Relaxed crystal structures

YZnSn2 (P4/nmm), relaxed in r2SCAN:
{"group": "P4/nmm", "origin": 2, "cell": {"a": 4.334, "c": 9.899}, "sites": [["Y", "2c", 0.25, 0.25, 0.2496], ["Zn", "2a", 0.75, 0.25, 0], ["Sn", "2b", 0.75, 0.25, 0.5], ["Sn", "2c", 0.25, 0.25, 0.8225]]}

YPdSb2 (P4/nmm), no spin, relaxed in r2SCAN:
{"group": "P4/nmm", "origin": 2, "cell": {"a": 4.426, "c": 9.612}, "sites": [["Y", "2c", 0.25, 0.25, 0.2486], ["Pd", "2a", 0.75, 0.25, 0], ["Sb", "2b", 0.75, 0.25, 0.5], ["Sb", "2c", 0.25, 0.25, 0.8406]]}

YCuBi2 (P4/nmm), relaxed in r2SCAN:
{"group": "P4/nmm", "origin": 2, "cell": {"a": 4.502, "c": 9.739}, "sites": [["Y", "2c", 0.25, 0.25, 0.239], ["Cu", "2a", 0.75, 0.25, 0], ["Bi", "2b", 0.75, 0.25, 0.5], ["Bi", "2c", 0.25, 0.25, 0.8381]]}

LiYSb2 (P4/nmm), no spin, relaxed in r2SCAN:
{"group": "P4/nmm", "origin": 2, "cell": {"a": 4.236, "c": 10.932}, "sites": [["Y", "2c", 0.25, 0.25, 0.2701], ["Li", "2a", 0.75, 0.25, 0], ["Sb", "2b", 0.75, 0.25, 0.5], ["Sb", "2c", 0.25, 0.25, 0.8325]]}

YAuSb2 (P4/nmm), relaxed in r2SCAN:
{"group": "P4/nmm", "origin": 2, "cell": {"a": 4.341, "c": 10.298}, "sites": [["Y", "2c", 0.25, 0.25, 0.2569], ["Au", "2a", 0.75, 0.25, 0], ["Sb", "2b", 0.75, 0.25, 0.5], ["Sb", "2c", 0.25, 0.25, 0.8182]]}

YZnSb2 (P4/nmm), no spin, relaxed in r2SCAN:
{"group": "P4/nmm", "origin": 2, "cell": {"a": 4.399, "c": 10.179}, "sites": [["Y", "2c", 0.25, 0.25, 0.2763], ["Zn", "2a", 0.75, 0.25, 0], ["Sb", "2b", 0.75, 0.25, 0.5], ["Sb", "2c", 0.25, 0.25, 0.8345]]}

LiYBi2 (P4/nmm), relaxed in r2SCAN:
{"group": "P4/nmm", "origin": 2, "cell": {"a": 4.431, "c": 10.763}, "sites": [["Y", "2c", 0.25, 0.25, 0.264], ["Li", "2a", 0.75, 0.25, 0], ["Bi", "2b", 0.75, 0.25, 0.5], ["Bi", "2c", 0.25, 0.25, 0.8316]]}

LiYBiSb (P4/nmm), no spin, relaxed in r2SCAN:
{"group": "P4/nmm", "origin": 2, "cell": {"a": 4.355, "c": 10.783}, "sites": [["Y", "2c", 0.25, 0.25, 0.2596], ["Li", "2a", 0.75, 0.25, 0], ["Bi", "2b", 0.75, 0.25, 0.5], ["Sb", "2c", 0.25, 0.25, 0.8351]]}

LiYPb2 (P4/nmm), relaxed in r2SCAN:
{"group": "P4/nmm", "origin": 2, "cell": {"a": 4.506, "c": 9.945}, "sites": [["Y", "2c", 0.25, 0.25, 0.2428], ["Li", "2a", 0.75, 0.25, 0], ["Pb", "2b", 0.75, 0.25, 0.5], ["Pb", "2c", 0.25, 0.25, 0.8266]]}
